Relaxed structures from a DFT study of these cases:
- bis(cyclopentadienyl)dihydridomolybdenum adsorbed on a full inhibitor layer of (dimethylamino)trimethylsilane (bound by SiMe3(NMe2) + H* → SiC3H9* + C2H7N; 2.8 per nm²) on amorphous SiO2 with 4.1 OH per nm²
- the reaction O-H* + MoCp2H2 → O-MoH(C5H5)2* + H2 (MoCp2H2 = bis(cyclopentadienyl)dihydridomolybdenum) at a full inhibitor layer of (dimethylamino)trimethylsilane (bound by SiMe3(NMe2) + H* → SiC3H9* + C2H7N; 2.8 per nm²) on amorphous SiO2 with 4.1 OH per nm²
- the reaction O-[C3H9Si]* + MoCp2H2 → O-MoH(C5H5)2* + [C3H9Si]H (MoCp2H2 = bis(cyclopentadienyl)dihydridomolybdenum) at a full inhibitor layer of (dimethylamino)trimethylsilane (bound by SiMe3(NMe2) + H* → SiC3H9* + C2H7N; 2.8 per nm²) on amorphous SiO2 with 4.1 OH per nm²
- bis(cyclopentadienyl)dihydridomolybdenum adsorbed on a full inhibitor layer of (dimethylamino)trimethylsilane (bound by SiMe3(NMe2) + H* → SiC3H9* + C2H7N; 2.8 per nm²), less one molecule per cell, on amorphous SiO2 with 4.1 OH per nm²
- the reaction O-H* + MoCp2H2 → O-MoH(C5H5)2* + H2 (MoCp2H2 = bis(cyclopentadienyl)dihydridomolybdenum) at a full inhibitor layer of (dimethylamino)trimethylsilane (bound by SiMe3(NMe2) + H* → SiC3H9* + C2H7N; 2.8 per nm²), less one molecule per cell, on amorphous SiO2 with 4.1 OH per nm²
- the reaction O-[C3H9Si]* + MoCp2H2 → O-MoH(C5H5)2* + [C3H9Si]H (MoCp2H2 = bis(cyclopentadienyl)dihydridomolybdenum) at a full inhibitor layer of (dimethylamino)trimethylsilane (bound by SiMe3(NMe2) + H* → SiC3H9* + C2H7N; 2.8 per nm²), less one molecule per cell, on amorphous SiO2 with 4.1 OH per nm²

They can include metastable forms and reference structures, such as a clean host or a free molecule. Learned potentials proposed many of the starting structures, and made any amorphous part.

A slab (C19H48MoO60Si32), relaxed in r2SCAN+rVV10 with the first 34 atoms held:
160
Lattice="12.0481 0 0 -0.1842 12.0409 0 0 0 30" pbc="T T F"
H 6.495 8.504 6
H 1.397 2.37 6.221
H 5.891 4.253 6.189
H 11.44 11.547 6.236
O 0.269 11.591 6.618
O 0.771 2.226 6.933
O 8.161 3.645 7.092
H 10.633 4.226 7.212
Si 6.606 3.958 7.436
Si 6.571 8.685 7.449
Si 0.771 0.764 7.654
O 7.192 10.182 7.744
H 2.94 4.14 7.884
Si 9.444 3.98 8.027
O 5.941 2.668 8.148
O 7.549 7.546 8.092
O 5.076 8.57 8.086
O 2.237 0.405 8.21
O 6.488 5.182 8.481
O 9.145 0.083 8.704
O 11.695 0.874 8.784
O 9.067 5.368 8.81
O 3.884 10.753 8.875
O 9.703 2.679 8.951
Si 7.654 6.183 8.968
Si 7.948 10.878 9.001
Si 3.326 0.06 9.346
Si 10.2 1.178 9.301
Si 4.285 9.267 9.312
O 8.806 9.659 9.647
O 2.968 8.441 9.835
O 6.863 11.426 10.101
O 5.329 9.28 10.562
O 2.308 11.819 10.685
Si 3.016 4.302 9.326
O 3.052 5.898 9.447
O 4.472 1.159 9.661
Si 5.358 2.514 9.657
O 4.374 3.737 9.992
O 1.797 3.62 10.148
O 7.289 6.452 10.516
Si 2.866 7.017 10.564
O 6.544 2.637 10.759
O 10.337 1.098 10.907
O 1.417 6.769 11.248
Si 9.209 9.478 11.212
O 10.689 10.014 11.502
O 11.738 3.274 11.553
O 4.139 7.038 11.584
O 9.043 3.186 11.745
Si 1.306 3.324 11.666
O 9.007 7.96 11.703
Si 7.112 11.476 11.72
Si 10.452 2.372 11.916
Si 7.669 7.078 11.943
Si 4.971 8.407 11.92
Si 7.602 2.462 11.967
Si 1.992 0.294 12.128
O 7.902 0.879 12.069
O 8.198 10.365 12.092
O 1.972 1.929 12.198
O 0.306 11.836 12.365
O 6.41 7.965 12.53
O 1.715 4.581 12.642
Si 1.187 6.128 12.725
Si 11.378 10.643 12.824
O 5.913 11.221 12.784
O 3.99 9.257 12.88
O 7.983 5.953 13.049
O 11.725 6.145 13.311
O 2.732 11.618 13.256
O 10.692 1.877 13.424
O 7.074 2.874 13.442
O 0.19 9.399 13.407
O 1.949 7.221 13.674
O 10.304 11.316 13.85
Si 3.351 10.288 13.958
Si 1.137 8.481 14.346
Si 5.925 11.329 14.43
Si 10.215 0.763 14.496
Si 8.35 6.17 14.623
H 4.264 3.564 14.712
O 9.715 7.046 14.709
O 6.088 0.855 14.811
O 8.668 1.144 14.826
Si 7.265 1.952 14.782
H 5.235 5.04 14.805
Si 11.242 6.543 14.836
H 6.652 7.588 14.835
O 2.271 9.497 14.887
H 1.896 1.74 14.963
O 4.513 10.747 14.958
O 7.111 10.527 15.149
H 0.873 3.174 15.163
C 4.647 4.33 15.392
O 8.73 4.805 15.392
O 7.124 6.932 15.359
O 0.14 7.755 15.402
C 1.402 2.381 15.698
H 8.06 4.162 15.713
H 3.79 4.869 15.804
O 11.39 5.289 15.844
O 11.036 0.865 15.855
H 10.567 4.774 15.89
O 7.053 2.922 16.06
H 2.186 2.855 16.291
H 9.292 8.639 16.345
H 9.952 10.274 16.4
H 1.297 11.307 16.7
Si 0.246 1.412 16.785
Si 5.655 3.588 16.767
Si 7.516 10.315 16.772
C 9.219 9.6 16.851
H 4.435 1.43 16.968
H 2.442 7.45 17.142
H 6.161 8.24 17.125
H 8.498 0.569 17.353
H 1.391 4.965 17.353
H 6.745 0.441 17.547
H 6.858 5.633 17.478
H 5.236 9.704 17.5
C 0.904 11.953 17.491
C 4.709 2.246 17.641
C 6.222 9.235 17.567
H 11.105 3.372 17.747
H 0.38 8.77 17.711
C 7.505 11.95 17.668
H 9.505 9.454 17.896
H 3.788 2.678 18.042
C 6.291 4.842 17.972
C 2.583 6.772 17.969
H 1.929 0.197 18.13
C 11.568 2.463 18.137
C 2.036 5.449 18.07
H 10.712 6.726 18.103
H 0.209 11.361 18.093
H 5.27 1.834 18.482
H 5.453 5.314 18.49
H 6.46 9.109 18.627
H 10.808 1.907 18.692
H 6.931 4.369 18.721
C 0.061 8.396 18.669
H 7.632 11.754 18.737
H 0.283 2.782 18.851
C 11.191 7.313 18.87
C 3.373 7.035 19.136
C 2.508 4.902 19.296
H 3.952 7.921 19.338
H 2.264 3.929 19.69
Mo 1.187 6.779 19.715
C 3.316 5.866 19.946
C 0.443 8.914 19.95
H 1.093 9.752 20.14
C 11.002 7.182 20.272
H 0.491 5.408 20.401
H 10.38 6.447 20.756
H 3.794 5.74 20.903
C 11.795 8.152 20.93
H 1.673 6.848 21.324
H 11.875 8.277 21.997

A slab (C19H48MoO60Si32), relaxed in r2SCAN+rVV10 with the first 34 atoms held:
160
Lattice="12.0481 0 0 -0.1842 12.0409 0 0 0 30" pbc="T T F"
H 6.495 8.504 6
H 1.397 2.37 6.221
H 5.891 4.253 6.189
H 11.44 11.547 6.236
O 0.269 11.591 6.618
O 0.771 2.226 6.933
O 8.161 3.645 7.092
H 10.633 4.226 7.212
Si 6.606 3.958 7.436
Si 6.571 8.685 7.449
Si 0.771 0.764 7.654
O 7.192 10.182 7.744
H 2.94 4.14 7.884
Si 9.444 3.98 8.027
O 5.941 2.668 8.148
O 7.549 7.546 8.092
O 5.076 8.57 8.086
O 2.237 0.405 8.21
O 6.488 5.182 8.481
O 9.145 0.083 8.704
O 11.695 0.874 8.784
O 9.067 5.368 8.81
O 3.884 10.753 8.875
O 9.703 2.679 8.951
Si 7.654 6.183 8.968
Si 7.948 10.878 9.001
Si 3.326 0.06 9.346
Si 10.2 1.178 9.301
Si 4.285 9.267 9.312
O 8.806 9.659 9.647
O 2.968 8.441 9.835
O 6.863 11.426 10.101
O 5.329 9.28 10.562
O 2.308 11.819 10.685
Si 3.014 4.301 9.327
O 3.037 5.897 9.454
O 4.471 1.161 9.661
Si 5.357 2.515 9.658
O 4.375 3.741 9.99
O 1.798 3.612 10.149
O 7.282 6.454 10.513
Si 2.861 7.02 10.57
O 6.54 2.638 10.765
O 10.336 1.096 10.906
Si 9.208 9.475 11.213
O 1.417 6.78 11.265
O 10.69 10.003 11.503
O 11.738 3.273 11.551
O 4.139 7.038 11.584
O 9.043 3.184 11.745
Si 1.305 3.323 11.668
O 9.001 7.957 11.703
Si 7.112 11.474 11.719
Si 10.452 2.371 11.915
Si 7.661 7.077 11.941
Si 4.968 8.408 11.92
Si 7.603 2.46 11.969
Si 1.99 0.293 12.129
O 7.901 0.877 12.07
O 8.2 10.365 12.092
O 1.969 1.927 12.204
O 0.303 11.833 12.357
O 6.407 7.968 12.531
O 1.712 4.58 12.642
Si 1.182 6.127 12.737
Si 11.387 10.634 12.821
O 5.91 11.217 12.779
O 3.984 9.257 12.877
O 7.963 5.944 13.043
O 11.716 6.135 13.314
O 2.726 11.617 13.26
O 10.695 1.872 13.421
O 0.208 9.397 13.4
O 7.087 2.867 13.451
O 1.94 7.207 13.703
O 10.315 11.305 13.853
Si 3.345 10.284 13.958
Si 1.132 8.478 14.367
Si 5.923 11.322 14.425
Si 10.229 0.753 14.493
Si 8.33 6.165 14.615
H 4.315 3.516 14.728
O 9.693 7.044 14.691
O 6.095 0.847 14.81
O 8.68 1.122 14.827
Si 7.281 1.935 14.784
H 5.29 4.991 14.796
Si 11.221 6.548 14.831
H 6.63 7.578 14.816
O 2.274 9.492 14.893
H 1.95 1.876 14.996
O 4.513 10.742 14.955
O 7.111 10.519 15.139
H 0.817 3.225 15.2
O 7.105 6.931 15.349
C 4.695 4.296 15.394
O 8.716 4.805 15.389
O 0.104 7.766 15.396
C 1.39 2.461 15.73
H 8.058 4.15 15.709
O 11.06 0.869 15.846
H 3.837 4.847 15.787
H 10.537 4.788 15.895
O 11.36 5.304 15.855
O 7.083 2.891 16.073
H 9.302 8.677 16.21
H 2.12 2.982 16.356
H 9.979 10.283 16.489
H 1.371 11.318 16.58
H 1.624 5.863 16.663
Si 0.281 1.394 16.772
Si 5.694 3.569 16.783
C 9.218 9.573 16.822
Si 7.523 10.308 16.757
H 4.433 1.435 17.012
H 3.339 7.922 16.982
H 6.153 8.247 17.118
H 8.528 0.555 17.351
C 0.991 11.933 17.4
H 6.817 5.668 17.475
C 2.233 6.065 17.529
H 5.254 9.715 17.545
H 6.775 0.437 17.551
C 6.237 9.235 17.57
C 4.733 2.251 17.675
C 3.147 7.138 17.697
C 7.531 11.938 17.663
H 11.247 3.352 17.851
H 9.443 9.299 17.856
H 2.031 0.172 18.02
C 6.365 4.813 17.98
H 10.821 7.039 17.986
H 0.342 11.298 18.006
H 3.824 2.706 18.083
C 11.595 2.37 18.182
H 1.47 8.654 18.34
H 5.292 1.833 18.514
H 10.75 1.838 18.625
H 7.118 4.35 18.623
H 5.562 5.191 18.615
H 6.509 9.094 18.62
C 2.28 5.278 18.726
H 7.659 11.731 18.731
H 1.715 4.376 18.902
H 0.286 2.525 18.972
C 3.734 7.035 18.981
C 11.253 7.205 18.959
H 11.363 9.427 19.098
Mo 1.449 7.271 19.301
H 4.456 7.719 19.392
C 3.207 5.884 19.638
C 11.518 8.467 19.561
H 11.524 5.139 19.777
C 11.63 6.203 19.912
H 2.281 8.392 20.242
H 3.504 5.512 20.605
C 0.006 8.253 20.852
C 0.088 6.854 21.084
H 0.324 9.023 21.536
H 0.426 6.381 21.992

A slab (C19H48MoO60Si32), relaxed in r2SCAN+rVV10 with the first 34 atoms held:
160
Lattice="12.0481 0 0 -0.1842 12.0409 0 0 0 30" pbc="T T F"
H 6.495 8.504 6
H 1.397 2.37 6.221
H 5.891 4.253 6.189
H 11.44 11.547 6.236
O 0.269 11.591 6.618
O 0.771 2.226 6.933
O 8.161 3.645 7.092
H 10.633 4.226 7.212
Si 6.606 3.958 7.436
Si 6.571 8.685 7.449
Si 0.771 0.764 7.654
O 7.192 10.182 7.744
H 2.94 4.14 7.884
Si 9.444 3.98 8.027
O 5.941 2.668 8.148
O 7.549 7.546 8.092
O 5.076 8.57 8.086
O 2.237 0.405 8.21
O 6.488 5.182 8.481
O 9.145 0.083 8.704
O 11.695 0.874 8.784
O 9.067 5.368 8.81
O 3.884 10.753 8.875
O 9.703 2.679 8.951
Si 7.654 6.183 8.968
Si 7.948 10.878 9.001
Si 3.326 0.06 9.346
Si 10.2 1.178 9.301
Si 4.285 9.267 9.312
O 8.806 9.659 9.647
O 2.968 8.441 9.835
O 6.863 11.426 10.101
O 5.329 9.28 10.562
O 2.308 11.819 10.685
Si 3.015 4.3 9.327
O 3.046 5.897 9.448
O 4.472 1.16 9.661
Si 5.358 2.514 9.658
O 4.375 3.739 9.991
O 1.798 3.615 10.151
O 7.284 6.454 10.514
Si 2.867 7.017 10.565
O 6.542 2.638 10.764
O 10.336 1.096 10.907
Si 9.209 9.475 11.211
O 1.421 6.773 11.254
O 10.693 10.001 11.5
O 11.736 3.273 11.552
O 4.142 7.037 11.582
Si 1.304 3.321 11.669
O 9.003 7.957 11.702
Si 7.113 11.473 11.72
O 9.042 3.182 11.752
Si 10.451 2.369 11.917
Si 7.664 7.078 11.942
Si 4.97 8.407 11.92
Si 7.601 2.459 11.971
Si 1.991 0.291 12.13
O 7.901 0.876 12.068
O 8.202 10.365 12.092
O 1.965 1.925 12.205
O 0.307 11.823 12.362
O 6.408 7.967 12.532
O 1.711 4.578 12.644
Si 1.188 6.126 12.727
Si 11.385 10.628 12.821
O 5.914 11.216 12.784
O 3.984 9.254 12.878
O 7.971 5.947 13.043
O 11.721 6.148 13.301
O 2.731 11.616 13.259
O 10.699 1.867 13.421
O 0.194 9.384 13.407
O 7.075 2.862 13.451
O 1.949 7.209 13.688
O 10.311 11.3 13.849
Si 3.347 10.283 13.959
Si 1.138 8.472 14.358
Si 5.925 11.317 14.431
Si 10.224 0.747 14.49
Si 8.345 6.157 14.615
O 9.705 7.041 14.697
O 6.093 0.841 14.821
O 8.675 1.118 14.815
Si 7.275 1.932 14.784
Si 11.233 6.543 14.823
H 6.64 7.561 14.848
H 4.284 3.58 14.871
H 5.251 5.061 14.947
O 2.269 9.493 14.891
O 4.513 10.738 14.957
H 1.953 1.75 15.096
O 7.11 10.508 15.144
H 0.915 3.18 15.252
O 8.74 4.787 15.369
O 7.12 6.906 15.365
O 0.13 7.747 15.405
C 4.69 4.34 15.545
H 8.08 4.137 15.696
O 11.048 0.853 15.846
C 1.418 2.384 15.808
H 10.548 4.764 15.85
O 11.374 5.279 15.825
H 3.847 4.867 15.999
O 7.096 2.891 16.073
H 2.166 2.859 16.449
H 9.251 8.564 16.391
H 9.945 10.186 16.37
Si 0.211 1.407 16.83
Si 7.513 10.293 16.766
H 1.244 11.288 16.829
Si 5.751 3.57 16.862
C 9.201 9.547 16.854
H 2.896 7.462 16.952
H 4.478 1.447 17.107
H 6.157 8.23 17.135
H 8.54 0.532 17.338
H 1.249 5.326 17.288
H 6.786 0.437 17.544
H 6.948 5.635 17.539
H 5.222 9.693 17.492
C 6.21 9.23 17.566
C 0.828 11.954 17.591
H 11.047 3.383 17.73
C 7.536 11.929 17.66
C 4.807 2.251 17.77
C 2.866 6.797 17.801
H 0.023 9.002 17.805
H 9.489 9.439 17.903
C 6.511 4.775 18.047
C 2.008 5.66 17.98
H 11.211 6.451 17.97
C 11.46 2.46 18.142
H 3.916 2.715 18.206
H 0.1 11.382 18.173
H 1.83 0.193 18.26
H 5.383 1.818 18.589
H 10.649 1.915 18.633
H 7.293 4.282 18.631
H 6.445 9.12 18.629
H 5.756 5.148 18.741
C -0.116 8.438 18.711
H 7.666 11.731 18.728
C 11.467 7.086 18.804
H 0.133 2.742 18.913
C 3.725 6.856 18.932
H 4.481 7.604 19.105
C 2.344 5.033 19.227
H 1.906 4.141 19.644
Mo 1.506 7.116 19.595
C 3.406 5.785 19.801
H 2.391 8.507 19.934
C 0.076 8.906 20.039
C 11.393 6.723 20.188
H 0.439 9.882 20.315
H 11.048 5.786 20.594
H 3.875 5.587 20.751
C 11.8 7.862 20.939
H 1.914 6.945 21.219
H 11.872 7.915 22.012

A slab (C19H48MoO60Si32), relaxed in r2SCAN+rVV10 with the first 34 atoms held:
160
Lattice="12.0481 0 0 -0.1842 12.0409 0 0 0 30" pbc="T T F"
H 6.495 8.504 6
H 1.397 2.37 6.221
H 5.891 4.253 6.189
H 11.44 11.547 6.235
O 0.269 11.591 6.618
O 0.771 2.226 6.933
O 8.161 3.645 7.092
H 10.633 4.226 7.212
Si 6.606 3.958 7.436
Si 6.571 8.685 7.449
Si 0.771 0.764 7.654
O 7.192 10.182 7.744
H 2.94 4.14 7.884
Si 9.444 3.98 8.027
O 5.941 2.668 8.148
O 7.549 7.546 8.092
O 5.076 8.57 8.086
O 2.237 0.405 8.21
O 6.488 5.182 8.481
O 9.145 0.083 8.704
O 11.695 0.874 8.784
O 9.067 5.368 8.81
O 3.884 10.753 8.875
O 9.703 2.679 8.951
Si 7.654 6.183 8.968
Si 7.948 10.878 9.001
Si 3.326 0.06 9.346
Si 10.2 1.178 9.301
Si 4.285 9.267 9.312
O 8.806 9.659 9.647
O 2.968 8.441 9.835
O 6.863 11.426 10.101
O 5.329 9.28 10.562
O 2.308 11.819 10.685
Si 3.004 4.305 9.332
O 3.001 5.899 9.475
O 4.47 1.165 9.664
Si 5.357 2.521 9.658
O 4.373 3.747 9.987
O 1.794 3.61 10.16
O 7.314 6.449 10.523
Si 2.839 7.027 10.591
O 6.549 2.649 10.758
O 10.342 1.096 10.909
Si 9.217 9.494 11.21
O 1.403 6.785 11.315
O 10.693 10.054 11.473
O 11.761 3.248 11.603
O 4.137 7.037 11.586
Si 1.327 3.327 11.689
O 9.031 7.977 11.704
Si 7.114 11.481 11.713
O 9.066 3.175 11.753
Si 10.467 2.349 11.945
Si 7.703 7.079 11.949
Si 4.984 8.397 11.915
Si 7.616 2.47 11.961
Si 2.004 0.312 12.121
O 7.897 0.883 12.071
O 8.204 10.376 12.095
O 2.021 1.942 12.215
O 0.304 11.896 12.359
O 6.428 7.96 12.518
O 1.741 4.583 12.661
O 5.896 11.221 12.75
Si 1.178 6.119 12.794
Si 11.408 10.665 12.788
O 4.015 9.246 12.888
O 8.041 5.978 13.067
O 2.749 11.611 13.223
O 0.288 9.436 13.287
O 7.099 2.89 13.438
O 10.689 1.836 13.455
O 11.763 6.074 13.478
O 1.955 7.223 13.728
Si 3.361 10.289 13.939
O 10.34 11.284 13.862
Si 1.142 8.526 14.322
H 4.434 2.828 14.443
Si 5.907 11.342 14.389
Si 10.197 0.72 14.52
H 4.836 4.546 14.508
Si 8.369 6.206 14.655
H 6.74 7.723 14.7
O 6.079 0.864 14.76
O 8.649 1.117 14.829
Si 7.267 1.954 14.766
O 9.763 7.013 14.815
H 1.792 0.8 14.91
O 2.287 9.521 14.877
O 4.505 10.775 14.947
Si 11.306 6.551 15.015
C 4.436 3.709 15.088
O 7.086 10.53 15.107
H 3.398 3.93 15.322
O 7.149 7.081 15.293
O 0.09 7.94 15.378
H 1.289 2.393 15.462
O 8.608 4.862 15.482
H 2.218 5.76 15.736
C 1.605 1.402 15.8
H 7.924 4.225 15.751
O 10.935 0.781 15.937
O 6.977 2.89 16.057
O 11.602 5.486 16.138
H 2.56 1.491 16.319
H 0.092 10.19 16.341
H 9.145 8.569 16.439
H 9.798 10.204 16.388
Si 5.467 3.417 16.613
Si 7.39 10.306 16.74
Si 0.272 0.608 16.821
C 2.261 5.712 16.812
C 9.065 9.56 16.877
H 6.167 5.771 16.975
H 5.887 8.331 16.959
H 9.833 3.202 17.123
C 0.421 10.844 17.146
H 4.62 1.15 17.224
H 2.018 3.535 17.207
H 2.42 7.856 17.347
H 1.488 10.668 17.303
H 8.537 0.458 17.381
H 9.364 2.704 17.416
H 9.417 6.466 17.427
H 6.776 0.521 17.481
C 6.027 9.275 17.485
H 5.081 9.823 17.472
C 2.119 4.535 17.589
C 5.809 4.95 17.599
C 4.775 2.101 17.738
C 2.328 6.826 17.656
C 7.461 11.931 17.651
H 9.317 9.507 17.938
H 11.862 4.162 18.073
H 4.902 5.286 18.108
Mo 0.256 5.754 18.109
H -0.109 10.536 18.051
H 3.819 2.425 18.155
H 11.047 8.474 18.169
C 10.057 6.482 18.295
H 6.566 4.746 18.362
C 0.045 1.382 18.495
H 11.959 2.465 18.467
H 6.267 9.043 18.526
H 5.453 1.929 18.577
C 10.943 7.522 18.656
H 7.506 11.721 18.724
H 11.223 0.943 18.992
C 2.132 4.911 18.973
C 2.251 6.335 19.003
H 0.922 1.161 19.112
H 9.728 4.44 19.093
C 10.251 5.38 19.152
H 2.14 4.238 19.815
C 11.678 7.059 19.799
H 2.349 6.937 19.89
C 11.263 5.723 20.102
H 0.327 7.651 20.367
H 11.589 5.113 20.927

A slab (C19H46MoO60Si32), relaxed in r2SCAN+rVV10 with the first 34 atoms held:
158
Lattice="12.0481 0 0 -0.1842 12.0409 0 0 0 30" pbc="T T F"
H 6.495 8.504 6
H 1.397 2.37 6.221
H 5.891 4.253 6.189
H 11.44 11.547 6.235
O 0.269 11.591 6.618
O 0.771 2.226 6.933
O 8.161 3.645 7.092
H 10.633 4.226 7.212
Si 6.606 3.958 7.436
Si 6.571 8.685 7.449
Si 0.771 0.764 7.654
O 7.192 10.182 7.744
H 2.94 4.14 7.884
Si 9.444 3.98 8.027
O 5.941 2.668 8.148
O 7.549 7.546 8.092
O 5.076 8.57 8.086
O 2.237 0.405 8.21
O 6.488 5.182 8.481
O 9.145 0.083 8.704
O 11.695 0.874 8.784
O 9.067 5.368 8.81
O 3.884 10.753 8.875
O 9.703 2.679 8.951
Si 7.654 6.183 8.968
Si 7.948 10.878 9.001
Si 3.326 0.06 9.346
Si 10.2 1.178 9.301
Si 4.285 9.267 9.312
O 8.806 9.659 9.647
O 2.968 8.441 9.835
O 6.863 11.426 10.101
O 5.329 9.28 10.562
O 2.308 11.819 10.685
Si 3.001 4.302 9.332
O 2.998 5.896 9.474
O 4.471 1.164 9.664
Si 5.356 2.521 9.658
O 4.37 3.747 9.987
O 1.791 3.601 10.156
O 7.296 6.467 10.511
Si 2.843 7.025 10.589
O 6.545 2.652 10.762
O 10.335 1.098 10.909
Si 9.22 9.492 11.208
O 1.41 6.788 11.316
O 10.698 10.047 11.467
O 11.754 3.249 11.597
O 4.141 7.034 11.582
Si 1.322 3.321 11.685
O 9.026 7.976 11.703
Si 7.115 11.474 11.716
O 9.053 3.173 11.776
Si 10.46 2.351 11.945
Si 7.693 7.085 11.937
Si 4.982 8.397 11.914
Si 7.602 2.464 11.971
Si 2.011 0.308 12.128
O 7.891 0.88 12.064
O 8.213 10.378 12.095
O 2.016 1.939 12.219
O 0.311 11.886 12.355
O 6.423 7.96 12.527
O 1.742 4.576 12.653
Si 1.182 6.11 12.788
Si 11.418 10.654 12.78
O 5.913 11.206 12.772
O 4 9.25 12.87
O 8.028 5.948 13.016
O 2.75 11.621 13.249
O 0.296 9.422 13.273
O 10.697 1.828 13.448
O 7.06 2.857 13.45
O 11.753 6.079 13.44
O 1.956 7.2 13.739
Si 3.361 10.282 13.942
O 10.356 11.273 13.861
Si 1.14 8.51 14.315
Si 5.926 11.304 14.415
Si 10.2 0.712 14.505
H 4.971 4.573 14.649
Si 8.382 6.11 14.6
H 4.274 2.95 14.672
O 6.077 0.825 14.808
O 8.643 1.085 14.795
Si 7.26 1.919 14.773
O 9.738 6.972 14.779
H 6.685 7.541 14.764
O 2.285 9.504 14.871
Si 11.291 6.537 14.978
O 4.521 10.725 14.955
H 1.831 1.208 15.121
O 7.116 10.496 15.122
C 4.481 3.831 15.286
O 8.682 4.722 15.333
O 7.137 6.89 15.313
O 0.067 7.927 15.356
H 3.519 4.243 15.591
H 7.989 4.135 15.682
H 1.161 2.678 15.84
O 10.914 0.801 15.93
H 9.84 9.889 15.959
C 1.53 1.673 16.064
O 7.028 2.848 16.085
O 11.595 5.45 16.074
H 2.166 6.145 16.074
H 0.184 10.323 16.212
H 9.191 8.408 16.63
H 2.429 1.755 16.676
Si 5.57 3.409 16.735
Si 7.534 10.259 16.728
C 9.216 9.487 16.759
Si 0.202 0.667 16.89
H 6.099 8.252 17.047
C 2.062 6.086 17.146
C 0.497 10.915 17.07
H 6.394 5.703 17.176
H 9.107 6.151 17.218
H 1.578 10.798 17.178
H 8.669 0.444 17.333
H 4.641 1.157 17.274
H 6.913 0.446 17.513
H 2.435 3.929 17.522
C 6.222 9.217 17.541
H 5.258 9.731 17.538
C 7.627 11.885 17.639
H 1.502 8.17 17.682
H 9.707 9.723 17.706
C 4.869 2.071 17.827
H 0.107 3.954 17.773
C 5.998 4.882 17.776
C 2.167 4.899 17.903
H 0.015 10.476 17.948
H 9.682 3.695 18.03
C 1.662 7.148 17.983
Mo -0.04 5.563 18.127
C 9.631 5.915 18.127
H 3.952 2.415 18.314
H 5.103 5.248 18.288
H 6.738 4.621 18.538
C 9.968 4.601 18.54
C 11.788 1.264 18.591
H 5.578 1.826 18.622
H 11.502 2.314 18.603
H 6.494 9.022 18.583
H 7.728 11.672 18.709
H 10.131 7.913 18.932
H 10.957 0.665 18.975
C 10.193 6.84 19.011
H 0.584 1.137 19.275
C 1.853 5.207 19.264
C 1.546 6.605 19.308
C 10.737 4.701 19.75
C 10.88 6.095 20.024
H 1.911 4.525 20.098
H 1.333 7.18 20.193
H 11.064 3.882 20.37
H 11.37 6.515 20.887

A slab (C9H36O60Si32), relaxed in r2SCAN+rVV10 with the first 34 atoms held:
137
Lattice="12.0481 0 0 -0.1842 12.0409 0 0 0 27.5" pbc="T T F"
H 6.495 8.504 6
H 1.397 2.37 6.221
H 5.891 4.253 6.189
H 11.44 11.547 6.235
O 0.269 11.591 6.618
O 0.771 2.226 6.933
O 8.161 3.645 7.092
H 10.633 4.226 7.212
Si 6.606 3.958 7.436
Si 6.571 8.685 7.449
Si 0.771 0.764 7.654
O 7.192 10.182 7.743
H 2.94 4.14 7.884
Si 9.444 3.98 8.027
O 5.941 2.668 8.148
O 7.549 7.546 8.092
O 5.076 8.57 8.086
O 2.237 0.405 8.21
O 6.488 5.182 8.481
O 9.145 0.083 8.704
O 11.695 0.874 8.784
O 9.067 5.368 8.81
O 3.884 10.753 8.875
O 9.703 2.679 8.951
Si 7.654 6.183 8.968
Si 7.948 10.878 9
Si 3.326 0.06 9.347
Si 10.2 1.178 9.301
Si 4.285 9.267 9.312
O 8.806 9.659 9.647
O 2.968 8.441 9.835
O 6.863 11.426 10.101
O 5.329 9.28 10.562
O 2.308 11.819 10.685
Si 3.024 4.304 9.326
O 3.059 5.899 9.447
O 4.474 1.159 9.662
Si 5.361 2.511 9.657
O 4.379 3.735 9.997
O 1.8 3.625 10.146
O 7.314 6.461 10.52
Si 2.868 7.018 10.566
O 6.561 2.631 10.753
O 10.326 1.073 10.905
O 1.416 6.763 11.243
Si 9.2 9.486 11.221
O 10.672 10.043 11.522
O 11.746 3.241 11.552
O 4.138 7.037 11.586
Si 1.317 3.321 11.664
O 9.019 7.97 11.725
Si 7.097 11.477 11.715
O 9.061 3.164 11.813
Si 10.476 2.324 11.92
Si 4.977 8.404 11.924
Si 7.591 2.444 11.982
Si 7.674 7.094 11.959
Si 1.995 0.29 12.133
O 7.91 0.871 12.081
O 8.172 10.361 12.094
O 1.986 1.928 12.192
O 0.301 11.85 12.381
O 6.414 7.969 12.519
O 1.702 4.58 12.642
Si 1.176 6.131 12.722
O 5.86 11.268 12.735
Si 11.366 10.662 12.847
O 3.991 9.257 12.876
O 7.983 5.953 13.041
O 11.711 6.144 13.308
O 2.73 11.612 13.258
O 10.702 1.851 13.434
O 7.051 2.887 13.442
O 0.17 9.418 13.436
H 9.373 3.842 13.605
O 1.925 7.228 13.674
O 10.291 11.333 13.879
Si 3.356 10.28 13.957
Si 1.122 8.487 14.364
Si 5.916 11.354 14.383
Si 10.183 0.773 14.534
O 9.392 4.247 14.482
Si 8.615 5.687 14.506
H 1.072 2.147 14.599
H 4.122 3.453 14.688
O 6.085 0.871 14.795
Si 7.238 1.999 14.817
O 8.648 1.198 14.86
Si 11.312 6.474 14.882
O 9.731 6.816 14.862
O 2.274 9.492 14.883
O 4.523 10.758 14.948
H 4.996 4.963 14.987
O 7.151 10.554 14.998
O 0.119 7.762 15.413
C 4.424 4.162 15.463
H 2.464 1.695 15.572
C 1.472 2.147 15.615
H 11.191 4.437 15.638
O 7.512 5.663 15.675
H 9.634 9.062 15.685
O 11.7 5.231 15.847
O 10.979 0.903 15.906
H 1.588 3.192 15.908
H 3.514 4.605 15.876
H 7.349 4.75 15.965
O 6.926 2.941 16.095
H 6.626 7.771 16.323
Si 7.554 10.064 16.55
H 1.101 11.01 16.462
C 9.359 9.647 16.561
H 9.978 10.545 16.58
H 4.45 1.059 16.817
Si 0.317 1.226 16.757
Si 5.434 3.355 16.8
H 5.415 8.909 16.934
C 6.468 8.622 16.987
C 0.852 11.648 17.312
H 9.607 9.051 17.445
H 7.98 0.325 17.463
C 4.591 1.869 17.533
C 7.215 11.476 17.719
H 6.157 11.744 17.721
H 6.19 5.508 17.809
H 3.605 2.178 17.894
H 11.5 3.245 17.913
H 1.776 11.809 17.874
H 6.674 8.284 18.006
H 0.16 11.097 17.952
C 11.872 2.264 18.219
C 5.842 4.54 18.172
H 5.149 1.484 18.39
H 7.483 11.188 18.739
H 11.092 1.77 18.803
H 6.608 4.124 18.83
H 4.948 4.714 18.776
H 0.679 2.43 18.879
